Relaxed crystal structures

TlAlSiO4 (P21/c), relaxed in r2SCAN+rVV10:
{"group": "P2_1/c", "cell": {"a": 5.387, "b": 8.105, "c": 10.875, "beta": 120.02}, "sites": [["Tl", "4e", 0.0536, 0.005, 0.3073], ["Al", "4e", 0.3268, 0.1953, 0.0848], ["Si", "4e", 0.3331, 0.7097, 0.5741], ["O", "4e", 0.0129, 0.7106, 1.0111], ["O", "4e", 0.3106, 0.5139, 0.5594], ["O", "4e", 0.466, 0.7123, 0.9802], ["O", "4e", 0.5365, 0.7351, 0.2368]]}

Cs2Al2O3(O2) (Cm), relaxed in r2SCAN+rVV10:
{"group": "Cm", "cell": {"a": 10.091, "b": 5.749, "c": 6.576, "beta": 127}, "sites": [["Cs", "2a", 0, 0, 0], ["Cs", "2a", 0.2179, 0, 0.6956], ["Al", "2a", 0.4769, 0, 0.4586], ["Al", "2a", 0.7386, 0, 0.2811], ["O", "2a", 0.5782, 0, 0.9402], ["O", "2a", 0.6005, 0, 0.3566], ["O", "2a", 0.648, 0, 0.7966], ["O", "4b", 0.3583, 0.2496, 0.3795]]}

KAlSiO4 (P31c), relaxed in r2SCAN+rVV10:
{"group": "P31c", "cell": {"a": 5.115, "c": 8.758}, "sites": [["K", "2a", 0, 0, 0], ["Al", "2b", "1/3", "2/3", 0.1933], ["Si", "2b", "1/3", "2/3", 0.8109], ["O", "2b", "1/3", "2/3", 0.9954], ["O", "6c", 0.0151, 0.3862, 0.7528]]}

KAlO2 (I-42d), relaxed in r2SCAN+rVV10:
{"group": "I-42d", "cell": {"a": 5.457, "c": 7.615}, "sites": [["Al", "4a", 0, 0, 0], ["K", "4b", 0, 0, 0.5], ["O", "8d", 0.1032, 0.25, 0.125]]}
